Relaxed structures from a DFT study of the C11b WSi2(110) / 7 atomic planes of N-terminated rock-salt TaN(111) / C11b WSi2(110) junction

They can include metastable forms and reference structures, such as a clean host or a free molecule. Learned potentials proposed many of the starting structures, and made any amorphous part.

The stack (N28Si60Ta21W30), relaxed in r2SCAN under constraints:
139
Lattice="7.9443 0 0 -3.9721 6.9163 0 0 0 43" pbc="T T F"
Si 1.307 0 6.5
W 3.972 0 6.5
Si 6.637 0 6.5
W 0 2.305 6.5
Si 2.665 2.305 6.5
Si 5.279 2.305 6.5
Si -1.307 4.611 6.5
Si 1.307 4.611 6.5
W 3.972 4.611 6.5
W 0 0 8.759
Si 2.665 0 8.759
Si 5.279 0 8.759
Si -1.307 2.305 8.759
Si 1.307 2.305 8.759
W 3.972 2.305 8.759
W 0 4.611 8.759
Si 2.665 4.611 8.759
Si 5.279 4.611 8.759
W 3.973 0.014 11.014
W 0 2.305 11.004
Si 2.672 2.307 11.008
Si 5.27 2.303 11.008
Si -1.306 4.612 11.021
Si 1.314 4.614 11.018
W 3.971 4.593 11.019
Si -2.668 6.913 11.016
Si 2.659 6.912 11.015
Si 1.333 2.304 13.207
Si 6.609 2.308 13.206
W -0.004 4.646 13.25
W 3.977 6.885 13.242
W 3.97 2.301 13.321
Si 2.674 4.616 13.331
Si 5.278 4.616 13.287
Si -1.308 6.91 13.268
Si 1.303 6.913 13.318
W -0.003 2.304 15.292
Si 2.537 2.173 15.535
Si 5.379 2.419 15.533
Si -1.218 4.611 15.526
Si -2.748 6.911 15.522
Si 6.538 0.11 15.573
Si 1.418 4.524 15.583
W 3.946 4.668 15.641
W 0.031 6.874 15.629
N 4.997 3.215 17.147
N 5.695 0.291 17.224
N 2.874 1.368 17.165
N 2.26 4.386 17.24
N -0.601 5.25 17.171
N -3.32 6.241 17.161
N -0.007 2.313 17.387
Ta 1.135 1.011 18.515
Ta 6.245 1.983 18.525
Ta 3.388 2.967 18.519
Ta 0.558 3.943 18.547
Ta -2.273 4.934 18.484
Ta 2.837 5.942 18.536
Ta 0.003 6.904 18.512
N -3.385 6.271 19.816
N 5.644 0.349 19.875
N 2.862 1.277 19.885
N 5.088 3.269 19.863
N 2.304 4.283 19.949
N -0.576 5.278 19.863
N -0.019 2.289 19.97
Ta 1.782 2.551 21.247
Ta 7.328 0.522 21.276
Ta 4.524 1.668 21.298
Ta -1.224 3.717 21.305
Ta 4.041 4.675 21.278
Ta 1.167 5.651 21.282
Ta -1.742 6.441 21.268
N 1.046 1.037 22.511
N 6.422 2.061 22.516
N -0.045 6.697 22.546
N 3.252 3.123 22.566
N 0.589 3.93 22.598
N 2.785 5.711 22.649
N -2.037 4.971 22.815
Ta 5.693 0.402 23.601
Ta 2.909 1.238 23.605
Ta 4.988 3.26 23.683
Ta -3.419 6.248 23.758
Ta -0.042 2.401 24.154
Ta 2.136 4.236 24.269
Ta -0.546 5.154 24.46
N 4.495 1.642 24.846
N 1.815 2.299 24.927
N 1.269 5.932 24.948
N 7.376 0.658 24.962
N 3.92 4.593 24.984
N -1.694 6.619 24.993
N -1.531 3.402 25.232
Si 4.401 1.731 26.664
Si 1.82 1.942 26.748
Si 1.673 6.359 26.74
W -0.868 1.758 26.905
Si -2.204 4.105 26.894
Si 0.538 4.143 26.939
W 3.173 4.201 27.033
W -1.001 6.419 27.035
Si -3.541 6.464 27.162
Si 5.737 1.832 29.141
Si 0.417 1.855 29.134
W 3.085 1.853 29.233
W -0.879 4.139 29.182
Si 4.409 4.118 29.224
Si 1.778 4.158 29.206
Si -2.186 6.462 29.249
Si 0.435 6.47 29.173
W 3.071 6.459 29.259
Si 1.778 1.844 31.437
Si 4.395 1.844 31.435
Si 0.422 4.144 31.444
W -0.887 1.852 31.462
Si -2.192 4.146 31.453
W 3.086 4.156 31.472
W -0.883 6.442 31.47
Si -3.557 6.46 31.453
Si 1.767 6.46 31.471
Si 0.421 1.845 33.712
W 3.086 1.845 33.712
Si 5.751 1.845 33.712
W -0.886 4.151 33.712
Si 1.779 4.151 33.712
Si 4.393 4.151 33.712
Si -2.193 6.456 33.712
Si 0.421 6.456 33.712
W 3.086 6.456 33.712
W -0.886 1.845 35.97
Si 1.779 1.845 35.97
Si 4.393 1.845 35.97
Si -2.193 4.151 35.97
Si 0.421 4.151 35.97
W 3.086 4.151 35.97
Si -3.551 6.456 35.97
W -0.886 6.456 35.97
Si 1.779 6.456 35.97

The stack (N28Si60Ta21W30), relaxed in r2SCAN under constraints:
139
Lattice="7.9443 0 0 -3.9721 6.9163 0 0 0 43" pbc="T T F"
Si 1.307 0 6.5
W 3.972 0 6.5
Si 6.637 0 6.5
W 0 2.305 6.5
Si 2.665 2.305 6.5
Si 5.279 2.305 6.5
Si -1.307 4.611 6.5
Si 1.307 4.611 6.5
W 3.972 4.611 6.5
W 0 0 8.759
Si 2.665 0 8.759
Si 5.279 0 8.759
Si -1.307 2.305 8.759
Si 1.307 2.305 8.759
W 3.972 2.305 8.759
W 0 4.611 8.759
Si 2.665 4.611 8.759
Si 5.279 4.611 8.759
Si 6.646 0.003 11.009
W -0.001 2.292 11.015
Si 2.668 2.309 11.017
Si 5.285 2.309 11.015
Si -1.313 4.608 11.018
Si 1.306 4.61 11.02
W 3.973 4.629 11.018
Si -2.672 6.914 11.008
W 0.001 6.916 11.004
Si 2.64 0.003 13.207
W 3.968 2.336 13.239
Si 1.335 6.912 13.205
W 0.005 0.005 13.325
Si -1.303 2.308 13.318
Si 1.311 2.312 13.271
W 0.003 4.576 13.251
Si 2.667 4.606 13.287
Si 5.269 4.605 13.329
W 3.975 0.002 15.292
Si 1.441 0.153 15.539
Si 2.756 2.314 15.533
Si 1.226 4.608 15.528
Si 2.565 6.807 15.526
Si 5.378 2.198 15.573
W -0.03 2.347 15.633
W 3.995 4.545 15.637
Si -1.42 4.695 15.569
N 2.945 6.012 17.13
N 1.095 0.948 17.181
N 6.219 2.025 17.228
N 3.319 2.975 17.195
N 0.609 3.964 17.17
N -2.275 4.827 17.218
N 3.966 0.026 17.378
Ta 5.667 0.346 18.514
Ta 2.822 1.315 18.547
Ta 0.01 2.32 18.53
Ta 5.089 3.28 18.533
Ta 2.27 4.276 18.501
Ta -0.566 5.292 18.511
Ta -3.398 6.238 18.502
N 2.847 5.926 19.802
N 3.957 0.004 19.908
N 1.066 0.995 19.932
N 6.248 2.01 19.885
N 3.397 2.985 19.945
N 0.553 4.001 19.883
N -2.244 4.905 19.868
Ta 1.623 2.717 21.228
Ta 7.302 0.599 21.283
Ta 4.622 1.556 21.321
Ta -1.118 3.612 21.302
Ta 4.011 4.752 21.256
Ta 1.182 5.741 21.279
Ta -1.765 6.523 21.287
N 4.922 3.217 22.517
N 2.356 4.228 22.512
N -0.53 5.495 22.54
N 2.808 1.337 22.591
N 0.155 2.149 22.562
N -3.371 6.464 22.659
N 5.418 0.302 22.826
Ta 0.488 4.031 23.603
Ta -2.295 4.868 23.606
Ta 6.359 2.01 23.681
Ta 2.838 5.943 23.759
Ta 3.439 2.872 24.153
Ta 1.265 1.036 24.266
Ta 3.945 0.117 24.471
N -1.098 3.629 24.846
N 1.581 2.972 24.927
N -1.845 6.255 24.949
N 7.424 0.681 24.985
N 3.966 4.612 24.96
N 1.123 5.565 24.994
N 4.926 1.87 25.23
Si 1.577 3.329 26.748
Si -1.005 3.541 26.664
Si -2.248 5.828 26.742
Si 2.857 1.129 26.942
Si 5.599 1.166 26.893
W 4.265 3.512 26.906
W 0.223 1.069 27.033
W 0.426 5.767 27.037
Si 2.966 5.722 27.163
Si 2.979 3.416 29.135
Si 5.604 3.44 29.142
Si 1.618 1.113 29.207
W 4.275 1.132 29.183
Si 6.931 1.154 29.225
W 0.312 3.418 29.234
Si -1.011 5.718 29.175
Si 1.611 5.726 29.251
W 4.297 5.729 29.26
Si 2.974 1.127 31.445
Si -0.999 3.427 31.437
Si 1.618 3.428 31.438
W 0.31 1.115 31.474
Si 5.588 1.125 31.454
W 4.284 3.42 31.463
Si -2.343 5.728 31.473
W 0.307 5.746 31.471
Si 2.981 5.728 31.454
Si 1.618 1.121 33.713
W 4.282 1.121 33.713
Si 6.947 1.121 33.713
W 0.31 3.427 33.713
Si 2.975 3.427 33.713
Si 5.59 3.427 33.713
Si -0.997 5.732 33.713
Si 1.618 5.732 33.713
W 4.282 5.732 33.713
W 0.31 1.121 35.971
Si 2.975 1.121 35.971
Si 5.59 1.121 35.971
Si -0.997 3.427 35.971
Si 1.618 3.427 35.971
W 4.282 3.427 35.971
Si -2.355 5.732 35.971
W 0.31 5.732 35.971
Si 2.975 5.732 35.971

The stack (N28Si60Ta21W30), relaxed in r2SCAN under constraints:
139
Lattice="7.9443 0 0 -3.9721 6.9163 0 0 0 43" pbc="T T F"
Si 1.307 0 6.5
W 3.972 0 6.5
Si 6.637 0 6.5
W 0 2.305 6.5
Si 2.665 2.305 6.5
Si 5.279 2.305 6.5
Si -1.307 4.611 6.5
Si 1.307 4.611 6.5
W 3.972 4.611 6.5
W 0 0 8.759
Si 2.665 0 8.759
Si 5.279 0 8.759
Si -1.307 2.305 8.759
Si 1.307 2.305 8.759
W 3.972 2.305 8.759
W 0 4.611 8.759
Si 2.665 4.611 8.759
Si 5.279 4.611 8.759
W 3.971 0.002 11.005
Si 6.644 0.002 11.008
W -0.001 2.288 11.018
Si 2.666 2.307 11.02
Si 5.286 2.309 11.017
Si -1.312 4.608 11.015
Si 1.304 4.608 11.016
W 3.973 4.625 11.016
Si -2.674 6.914 11.008
Si 2.638 0.005 13.208
W 0.005 4.582 13.239
Si 1.332 6.914 13.207
Si -1.296 2.312 13.328
Si 1.304 2.311 13.285
W 3.969 2.342 13.254
Si 2.661 4.606 13.269
Si 5.277 4.61 13.317
W 3.967 6.912 13.324
W 3.971 -0.001 15.295
Si 1.406 0.103 15.532
Si 2.742 2.308 15.516
Si 1.213 4.606 15.529
Si 2.533 6.772 15.533
Si 5.395 2.227 15.568
W -0.019 2.374 15.64
W 4.01 4.573 15.627
Si -1.403 4.723 15.579
N 1.038 0.896 17.141
N 3.364 2.955 17.148
N 6.247 2.087 17.219
N 0.644 3.939 17.187
N -2.233 4.894 17.244
N 2.881 5.967 17.163
N -0.002 6.886 17.388
Ta 7.379 0.657 18.504
Ta 4.539 1.632 18.501
Ta 1.7 2.624 18.476
Ta -1.125 3.624 18.549
Ta 3.974 4.604 18.511
Ta 1.143 5.599 18.542
Ta -1.691 6.562 18.539
N 1.159 0.96 19.838
N 3.398 2.953 19.785
N 6.229 2.006 19.87
N 0.596 3.905 19.923
N 2.84 5.895 19.88
N 3.996 0.014 19.965
N -2.309 4.923 19.961
Ta 5.811 0.406 21.291
Ta 2.853 1.443 21.283
Ta 0.011 2.123 21.257
Ta 4.985 3.197 21.3
Ta 2.345 4.143 21.272
Ta -0.563 5.239 21.253
Ta -3.538 6.363 21.278
N -1.152 3.597 22.374
N 1.151 5.573 22.382
N -1.686 6.578 22.362
N 4.539 1.454 22.625
N 1.599 2.665 22.633
N 4.002 4.702 22.563
N 7.405 0.679 22.78
Ta 6.232 2.095 23.797
Ta 3.441 2.968 23.753
Ta -2.183 4.961 23.846
Ta 2.69 5.888 23.844
Ta 1.27 0.902 23.87
Ta 0.438 4.024 23.86
Ta -0.041 6.733 23.887
N 2.25 4.231 24.902
N 5.633 0.352 25.135
N 2.956 1.294 25.138
N 0.027 2.229 25.077
N -3.447 6.31 25.087
N 5.162 3.323 25.179
N -0.712 5.158 25.373
W 6.241 1.914 26.707
W -1.761 6.651 26.699
Si 3.478 1.955 26.821
Si 0.848 2.053 26.755
Si 4.784 4.115 26.815
Si 3.669 6.481 26.782
Si 1.055 6.574 26.821
Si -0.297 4.325 26.899
W 2.259 4.263 27.035
Si -0.411 1.958 29.03
W -1.721 4.273 29.012
Si -3.015 6.588 29.027
W 2.263 1.937 29.099
Si 4.916 1.958 29.078
Si 0.94 4.279 29.145
Si 3.583 4.268 29.136
Si -0.404 6.581 29.055
W 2.26 6.607 29.101
Si 0.946 1.961 31.335
Si 3.56 1.96 31.332
W 6.23 1.984 31.325
Si -0.416 4.268 31.341
W 2.258 4.27 31.34
Si 4.927 4.273 31.348
W -1.716 6.556 31.323
Si 0.951 6.579 31.331
Si 3.57 6.582 31.333
Si -0.408 1.965 33.588
W 2.257 1.965 33.588
Si 4.922 1.965 33.588
W -1.715 4.271 33.588
Si 0.95 4.271 33.588
Si 3.564 4.271 33.588
Si -3.022 6.576 33.588
Si -0.408 6.576 33.588
W 2.257 6.576 33.588
Si 0.95 1.965 35.847
Si 3.564 1.965 35.847
W 6.229 1.965 35.847
Si -0.408 4.271 35.847
W 2.257 4.271 35.847
Si 4.922 4.271 35.847
W -1.715 6.576 35.847
Si 0.95 6.576 35.847
Si 3.564 6.576 35.847

The stack (N28Si58Ta21W29), relaxed in r2SCAN under constraints:
136
Lattice="7.9443 0 0 -3.9721 6.9163 0 0 0 43" pbc="T T F"
Si 1.307 0 6.5
W 3.972 0 6.5
Si 6.637 0 6.5
W 0 2.305 6.5
Si 2.665 2.305 6.5
Si 5.279 2.305 6.5
Si -1.307 4.611 6.5
Si 1.307 4.611 6.5
W 3.972 4.611 6.5
W 0 0 8.759
Si 2.665 0 8.759
Si 5.279 0 8.759
Si -1.307 2.305 8.759
Si 1.307 2.305 8.759
W 3.972 2.305 8.759
W 0 4.611 8.759
Si 2.665 4.611 8.759
Si 5.279 4.611 8.759
W 3.971 0.002 11.005
Si 6.644 0.002 11.007
W -0.001 2.288 11.018
Si 2.666 2.307 11.02
Si 5.286 2.31 11.017
Si -1.312 4.609 11.014
Si 1.303 4.608 11.015
W 3.973 4.624 11.016
Si -2.674 6.914 11.009
Si 2.638 0.006 13.209
W 0.005 4.583 13.239
Si 1.332 6.914 13.208
Si -1.296 2.313 13.326
Si 1.303 2.311 13.285
W 3.97 2.342 13.255
Si 2.661 4.606 13.268
Si 5.277 4.612 13.315
W 3.967 6.912 13.323
W 3.97 0 15.299
Si 1.403 0.106 15.532
Si 2.735 2.312 15.515
Si 1.215 4.606 15.529
Si 2.532 6.766 15.536
Si 5.395 2.229 15.558
W -0.017 2.378 15.633
W 4.007 4.577 15.628
Si -1.407 4.727 15.576
N 1.038 0.895 17.141
N 3.36 2.958 17.142
N 6.25 2.088 17.198
N 0.643 3.938 17.187
N -2.238 4.894 17.241
N 2.88 5.961 17.173
N -0.007 6.87 17.388
Ta 7.385 0.657 18.503
Ta 4.538 1.633 18.476
Ta 1.696 2.625 18.472
Ta -1.12 3.62 18.534
Ta 3.974 4.607 18.513
Ta -1.692 6.552 18.548
Ta 1.138 5.582 18.552
N 6.227 1.985 19.795
N 3.394 2.96 19.765
N 1.147 0.96 19.85
N 0.571 3.891 19.942
N 2.8 5.87 19.925
N -2.297 4.886 19.96
N 0.002 6.872 19.962
Ta 2.897 1.415 21.231
Ta -0.099 2.051 21.245
Ta 5.009 3.088 21.234
Ta -3.518 6.31 21.22
Ta 5.696 0.431 21.304
Ta 2.3 4.074 21.308
Ta -0.589 5.206 21.365
N 1.185 5.571 22.398
N -1.743 6.594 22.433
N -1.186 3.518 22.458
N 4.034 4.577 22.533
N 1.59 2.421 22.58
N 7.404 0.474 22.731
N 4.42 1.591 22.702
Ta 6.242 1.891 23.78
Ta 0.547 3.882 23.759
Ta -0.028 6.769 23.81
Ta 3.263 3.01 23.94
Ta -2.187 4.926 23.884
Ta 2.685 5.746 23.897
Ta 1.214 0.804 24.023
N 5.668 0.283 25.017
N -0.025 2.204 25.016
N 5.073 3.25 24.964
N -0.654 5.141 25.118
N -3.47 6.108 25.146
N 2.876 1.162 25.173
N 2.216 4.066 25.228
W 0.942 5.167 26.202
Si -0.168 2.908 26.711
Si 5.246 3.104 26.716
Si 3.621 1.082 26.766
Si 3.999 5.994 26.868
W 6.078 0.734 27.001
Si 1.439 4.08 28.606
Si -1.134 4.217 28.724
Si 2.721 1.918 28.776
W 4.161 4.196 28.804
W 0.177 6.44 28.832
Si -2.445 6.469 28.807
W 0.137 1.779 28.917
Si 5.476 1.974 29
Si 2.729 6.302 28.955
Si 2.794 4.13 31.04
Si 5.455 4.148 31.046
Si 1.477 1.822 31.082
W 4.11 1.829 31.064
Si 6.797 1.833 31.103
W 0.162 4.134 31.074
Si -1.152 6.433 31.061
Si 1.443 6.427 31.088
W 4.136 6.429 31.065
W 0.153 1.829 33.325
Si 2.818 1.829 33.325
Si 5.432 1.829 33.325
Si -1.154 4.134 33.325
Si 1.46 4.134 33.325
W 4.125 4.134 33.325
Si -2.512 6.439 33.325
W 0.153 6.439 33.325
Si 2.818 6.439 33.325
Si 1.46 1.829 35.584
W 4.125 1.829 35.584
Si 6.79 1.829 35.584
W 0.153 4.134 35.584
Si 2.818 4.134 35.584
Si 5.432 4.134 35.584
Si -1.154 6.439 35.584
Si 1.46 6.439 35.584
W 4.125 6.439 35.584

The stack (N28Si58Ta21W29), relaxed in r2SCAN under constraints:
136
Lattice="7.9443 0 0 -3.9721 6.9163 0 0 0 43" pbc="T T F"
Si 1.307 0 6.5
W 3.972 0 6.5
Si 6.637 0 6.5
W 0 2.305 6.5
Si 2.665 2.305 6.5
Si 5.279 2.305 6.5
Si -1.307 4.611 6.5
Si 1.307 4.611 6.5
W 3.972 4.611 6.5
W 0 0 8.759
Si 2.665 0 8.759
Si 5.279 0 8.759
Si -1.307 2.305 8.759
Si 1.307 2.305 8.759
W 3.972 2.305 8.759
W 0 4.611 8.759
Si 2.665 4.611 8.759
Si 5.279 4.611 8.759
W 3.973 0.014 11.014
W 0 2.306 11.004
Si 2.673 2.308 11.008
Si 5.27 2.303 11.009
Si -1.306 4.612 11.02
Si 1.313 4.614 11.018
W 3.971 4.595 11.019
Si -2.668 6.914 11.016
Si 2.659 6.913 11.014
Si 1.334 2.306 13.206
Si 6.609 2.308 13.207
W 3.977 6.887 13.242
W 3.969 2.301 13.319
W -0.002 4.646 13.25
Si 2.675 4.616 13.329
Si 5.278 4.616 13.287
Si -1.307 6.911 13.267
Si 1.304 6.914 13.317
W -0.004 2.305 15.294
Si 2.54 2.178 15.535
Si 5.377 2.419 15.539
Si -1.22 4.614 15.528
Si -2.744 6.912 15.51
Si 6.533 0.114 15.576
Si 1.416 4.527 15.575
W 3.95 4.666 15.635
W 0.03 6.877 15.629
N -3.32 6.243 17.144
N 5.688 0.3 17.232
N 2.884 1.372 17.159
N 5 3.218 17.154
N 2.253 4.389 17.223
N -0.604 5.262 17.173
N -0.033 2.315 17.382
Ta 1.138 1.017 18.486
Ta 6.235 1.977 18.543
Ta 3.394 2.98 18.515
Ta 0.543 3.96 18.538
Ta -2.278 4.932 18.472
Ta 2.833 5.927 18.516
Ta 0 6.912 18.529
N -3.365 6.263 19.742
N 5.657 0.364 19.909
N 2.844 1.311 19.858
N -0.034 2.336 19.94
N 5.07 3.302 19.906
N 2.249 4.257 19.905
N -0.572 5.291 19.925
Ta 7.486 0.565 21.253
Ta 4.457 1.709 21.312
Ta 1.671 2.496 21.304
Ta -1.218 3.701 21.349
Ta 3.97 4.783 21.251
Ta 1.303 5.657 21.258
Ta -1.835 6.603 21.259
N 6.243 1.885 22.408
N 0.622 3.991 22.393
N -0.01 6.856 22.434
N 3.347 3.14 22.484
N 1.048 0.853 22.742
N -2.427 5.07 22.705
N 2.94 6.014 22.758
Ta 2.862 1.364 23.673
Ta -0.063 2.401 23.714
Ta 5.095 3.245 23.732
Ta -0.572 5.227 23.739
Ta 5.586 0.391 23.877
Ta 2.175 4.327 23.864
Ta -3.418 6.273 24.354
N 1.643 2.676 24.931
N 1.115 5.652 24.861
N -1.545 6.638 24.931
N -1.132 3.656 25.017
N 7.248 0.784 25.051
N 4.461 1.698 25.079
N 3.899 4.485 25.075
Si 1.565 2.396 26.675
Si 3.851 1.617 26.75
Si -1.251 3.883 26.767
Si 4.424 4.59 26.765
W -0.156 0.658 26.943
W -1.884 6.587 26.929
W 0.137 3.076 28.815
Si 5.375 3.038 28.907
Si 2.777 3.123 28.853
Si 1.424 5.383 28.935
W 4.066 5.348 29.04
Si -1.145 5.353 28.958
Si 6.65 0.73 29.057
Si 1.443 0.826 29.081
W 4.093 0.788 29.061
W 0.11 0.779 31.241
Si 2.769 0.771 31.243
Si -1.205 3.058 31.189
Si 1.425 3.082 31.186
W 4.083 3.061 31.234
W 0.097 5.35 31.223
Si -2.545 5.358 31.207
Si 2.748 5.364 31.213
Si 5.389 0.754 31.252
Si 1.411 0.758 33.478
W 4.076 0.758 33.478
Si 6.741 0.758 33.478
W 0.104 3.064 33.478
Si 2.769 3.064 33.478
Si 5.384 3.064 33.478
Si -1.203 5.369 33.478
Si 1.411 5.369 33.478
W 4.076 5.369 33.478
W 0.104 0.758 35.737
Si 2.769 0.758 35.737
Si 5.384 0.758 35.737
Si -1.203 3.064 35.737
Si 1.411 3.064 35.737
W 4.076 3.064 35.737
Si -2.561 5.369 35.737
W 0.104 5.369 35.737
Si 2.769 5.369 35.737

The stack (N28Si58Ta21W29), relaxed in r2SCAN under constraints:
136
Lattice="7.9443 0 0 -3.9721 6.9163 0 0 0 43" pbc="T T F"
Si 1.307 0 6.5
W 3.972 0 6.5
Si 6.637 0 6.5
W 0 2.305 6.5
Si 2.665 2.305 6.5
Si 5.279 2.305 6.5
Si -1.307 4.611 6.5
Si 1.307 4.611 6.5
W 3.972 4.611 6.5
W 0 0 8.759
Si 2.665 0 8.759
Si 5.279 0 8.759
Si -1.307 2.305 8.759
Si 1.307 2.305 8.759
W 3.972 2.305 8.759
W 0 4.611 8.759
Si 2.665 4.611 8.759
Si 5.279 4.611 8.759
W 3.972 0.001 11.005
Si 6.645 0.002 11.008
W -0.001 2.289 11.018
Si 2.666 2.307 11.021
Si 5.286 2.309 11.018
Si -1.312 4.608 11.014
Si 1.304 4.608 11.016
W 3.973 4.624 11.015
Si -2.674 6.914 11.009
Si 2.637 0.003 13.209
W 0.005 4.582 13.242
Si 1.335 6.915 13.208
Si -1.296 2.311 13.329
Si 1.304 2.311 13.285
W 3.97 2.342 13.256
Si 2.663 4.606 13.267
Si 5.278 4.61 13.317
W 3.969 6.911 13.32
W -0.002 6.915 15.296
Si 1.402 0.106 15.541
Si 2.741 2.309 15.514
Si 1.221 4.606 15.519
Si 2.539 6.782 15.538
Si 5.397 2.223 15.577
W -0.02 2.367 15.637
W 4.009 4.576 15.627
Si -1.406 4.721 15.58
N 3.366 2.959 17.143
N 1.031 0.901 17.156
N 6.251 2.081 17.23
N 0.641 3.934 17.163
N -2.242 4.887 17.24
N 2.875 5.984 17.172
N -0.03 6.898 17.373
Ta 7.369 0.658 18.531
Ta 4.542 1.634 18.509
Ta 1.697 2.628 18.465
Ta 3.972 4.612 18.51
Ta 1.147 5.607 18.508
Ta -1.706 6.574 18.536
Ta -1.132 3.616 18.555
N 3.382 2.988 19.769
N 0.59 3.955 19.841
N 1.125 0.949 19.888
N 6.278 1.973 19.928
N -2.265 4.887 19.943
N 2.826 5.924 19.911
N -0.044 6.901 19.895
Ta 5.527 0.361 21.289
Ta 2.841 1.432 21.264
Ta 0.192 2.343 21.268
Ta 4.975 3.127 21.269
Ta 2.29 4.181 21.278
Ta -0.496 5.243 21.309
Ta -3.41 6.136 21.299
N 7.355 0.624 22.309
N -1.179 3.523 22.378
N -1.617 6.67 22.466
N 3.913 4.417 22.605
N 1.25 5.606 22.574
N 4.451 1.668 22.756
N 1.845 2.69 22.784
Ta -2.247 4.935 23.598
Ta 1.087 0.924 23.718
Ta 6.367 1.899 23.715
Ta 0.505 4.022 23.801
Ta 2.988 5.937 23.836
Ta 0.085 6.875 23.958
Ta 3.332 2.85 24.389
N 5.202 3.263 24.806
N 0.103 2.353 25.035
N 5.771 0.324 25.075
N 2.758 1.075 25.066
N 2.168 4.364 25.107
N -0.7 5.301 25.07
N -3.282 6.206 25.087
Si -2.035 5.458 26.332
W 1.114 0.976 26.588
Si 6.275 0.84 26.732
Si -0.401 2.951 26.709
Si 2.467 3.533 26.728
W 5.093 3.146 26.816
Si 2.53 0.945 28.664
Si -0.155 0.854 28.808
W 1.117 3.31 28.801
Si -0.151 5.603 28.84
Si 3.781 3.218 28.888
Si -1.506 3.298 28.938
W -2.797 5.548 28.866
Si 2.443 5.572 28.865
W 5.135 0.934 28.952
Si 3.778 0.945 31.109
Si 6.438 0.942 31.105
W 1.147 0.973 31.099
W 5.111 3.248 31.144
Si -0.169 3.26 31.125
Si 2.447 3.259 31.099
W 1.143 5.544 31.127
Si -1.52 5.575 31.068
Si 3.813 5.56 31.089
Si -0.169 0.952 33.365
Si 2.445 0.952 33.365
W 5.11 0.952 33.365
Si -1.527 3.257 33.365
W 1.138 3.257 33.365
Si 3.803 3.257 33.365
W -2.834 5.563 33.365
Si -0.169 5.563 33.365
Si 2.445 5.563 33.365
W 1.138 0.952 35.623
Si 3.803 0.952 35.623
Si 6.417 0.952 35.623
Si -0.169 3.257 35.623
Si 2.445 3.257 35.623
W 5.11 3.257 35.623
Si -1.527 5.563 35.623
W 1.138 5.563 35.623
Si 3.803 5.563 35.623

The stack (N28Si58Ta21W29), relaxed in r2SCAN under constraints:
136
Lattice="7.9443 0 0 -3.9721 6.9163 0 0 0 43" pbc="T T F"
Si 1.307 0 6.5
W 3.972 0 6.5
Si 6.637 0 6.5
W 0 2.305 6.5
Si 2.665 2.305 6.5
Si 5.279 2.305 6.5
Si -1.307 4.611 6.5
Si 1.307 4.611 6.5
W 3.972 4.611 6.5
W 0 0 8.759
Si 2.665 0 8.759
Si 5.279 0 8.759
Si -1.307 2.305 8.759
Si 1.307 2.305 8.759
W 3.972 2.305 8.759
W 0 4.611 8.759
Si 2.665 4.611 8.759
Si 5.279 4.611 8.759
Si 1.312 0.002 11.022
Si 6.641 0.001 11.005
W 0.005 2.294 10.989
Si 2.67 2.305 11.039
Si -1.335 4.605 11.014
Si 1.326 4.599 11.019
W 3.981 4.622 11.021
W 0.001 6.909 10.977
Si 5.285 2.313 11.06
Si 5.307 0.007 13.176
W 0.019 4.599 13.165
W -0.026 0.046 13.279
Si -1.28 2.341 13.284
Si 1.287 2.302 13.277
W 4.006 2.276 13.268
Si 2.67 4.518 13.311
Si -1.357 6.91 13.26
Si -2.579 4.614 13.443
W 0.022 6.829 15.325
Si 1.163 4.543 15.387
Si 2.486 6.67 15.404
W 3.959 4.639 15.529
Si -2.624 6.91 15.47
Si 4.876 2.26 15.749
N 1.186 0.984 16.936
N 6.175 2.127 16.983
N 3.57 3.059 17.038
N 0.713 4.036 17.016
N -2.308 4.957 17.072
N 2.944 6.024 17.066
N 4.085 0.105 17.243
Ta 7.456 0.786 18.231
Ta 1.8 2.687 18.213
Ta -1.048 3.72 18.195
Ta -1.649 6.61 18.269
Ta 4.616 1.729 18.404
Ta 4.034 4.687 18.382
Ta 1.228 5.64 18.367
N 1.212 1.09 19.54
N 6.374 2.099 19.577
N 4.07 0.03 19.733
N 0.632 3.965 19.7
N -2.2 4.954 19.738
N 2.896 6.005 19.742
N 3.424 2.998 19.757
Ta 0.012 2.215 21.024
Ta 5.192 3.194 21.049
Ta -3.292 6.437 20.996
Ta 5.787 0.543 21.051
Ta 2.816 1.185 21.071
Ta 2.29 4.305 21.102
Ta -0.542 5.382 21.079
N 4.042 4.667 22.216
N 1.285 5.707 22.246
N 1.775 2.674 22.273
N -1.067 3.685 22.298
N 7.387 0.485 22.421
N 4.425 1.637 22.404
N -1.73 6.44 22.461
Ta 1.21 1.031 23.521
Ta 6.267 1.931 23.514
Ta 0.618 4.005 23.6
Ta 3.432 3.036 23.739
Ta 0.047 6.784 23.656
Ta -2.391 4.798 23.787
Ta 2.82 5.728 23.848
N -0.007 2.267 24.669
N -3.311 6.376 24.72
N 5.742 0.309 24.773
N 2.872 1.271 24.757
N -0.641 5.218 24.815
N 5.293 3.109 24.999
N 2.047 3.977 25.143
Si -0.114 2.168 26.475
Si -3.012 6.75 26.491
Si 5.07 2.325 26.671
Si 1.134 4.521 26.695
W 2.508 2.204 26.772
W -1.512 4.588 26.773
W 2.303 6.856 26.812
Si 3.795 4.582 27.001
Si -0.255 6.843 26.96
Si 1.107 2.226 28.936
Si 3.714 2.244 28.995
W 6.384 2.257 28.985
Si -0.248 4.521 28.992
W 2.394 4.552 29.034
Si 1.108 6.852 29.049
Si 3.727 6.891 28.974
Si 5.103 4.571 29.062
W -1.577 6.846 29.064
Si -0.252 2.247 31.244
Si 5.081 2.245 31.251
W 2.405 2.253 31.269
W -1.559 4.549 31.283
Si 1.093 4.55 31.283
Si 3.716 4.551 31.271
Si -2.882 6.866 31.285
Si -0.264 6.86 31.263
W 2.411 6.859 31.275
Si 1.1 2.248 33.524
Si 3.715 2.248 33.524
W 6.38 2.248 33.524
Si -0.257 4.553 33.524
W 2.407 4.553 33.524
Si 5.072 4.553 33.524
W -1.565 6.859 33.524
Si 1.1 6.859 33.524
Si 3.715 6.859 33.524
Si -0.257 2.248 35.783
W 2.407 2.248 35.783
Si 5.072 2.248 35.783
W -1.565 4.553 35.783
Si 1.1 4.553 35.783
Si 3.715 4.553 35.783
Si -2.872 6.859 35.783
Si -0.257 6.859 35.783
W 2.407 6.859 35.783
